Relaxed surfaces of CsB4O6 (Pbam)

Miller indices refer to the conventional cell with roughly a = 8.7 Å, b = 16.3 Å, c = 4.8 Å. A slab's termination, or an adsorbate's site, needn't be the most stable one. Unless it was free, the lattice is the bulk crystal's, which may come from another functional.

A (010) slab (16 B, 4 Cs and 24 O atoms), relaxed in r2SCAN with the first 22 atoms held:
44
Lattice="4.6799 0 0 0 8.5264 0 0 0 33.2623" pbc="T T F"
B 0 0.771 12.861
O 0 6.556 13.195
Cs 2.34 4.52 13.85
O 0 0.312 14.104
B 0 7.424 14.505
O 1.199 7.048 15.194
O 3.481 7.048 15.194
B 2.34 7.739 15.514
B 2.34 0.788 16.31
O 1.199 1.479 16.631
O 3.481 1.479 16.631
B 0 1.102 17.319
O 0 8.214 17.72
Cs 2.34 4.007 17.975
O 0 1.97 18.63
B 0 7.756 18.964
O 0 6.396 19.211
B 0 1.443 19.854
O 0 0.069 20.072
O 0 4.333 20.194
B 0 5.707 20.412
O 0 2.133 21.055
Cs 0.157 0.626 8.674
O 2.265 2.575 8.668
B 2.917 3.159 9.613
O 3.233 4.549 9.736
O 3.459 2.378 10.706
B 4.086 5.035 10.67
O 4.263 6.383 10.817
O 0.075 4.186 11.545
B 4.351 2.864 11.596
O 4.637 8.468 11.75
B 4.548 7.099 11.977
O 0.133 2.141 12.652
B 4.679 3.484 21.293
O 0 6.229 21.638
O 4.678 3.956 22.545
Cs 2.339 8.385 22.491
B 4.678 5.388 22.905
O 1.179 5.76 23.636
O 3.493 5.761 23.632
B 2.337 5.08 23.743
B 2.338 3.398 23.988
O 2.338 2.201 24.182
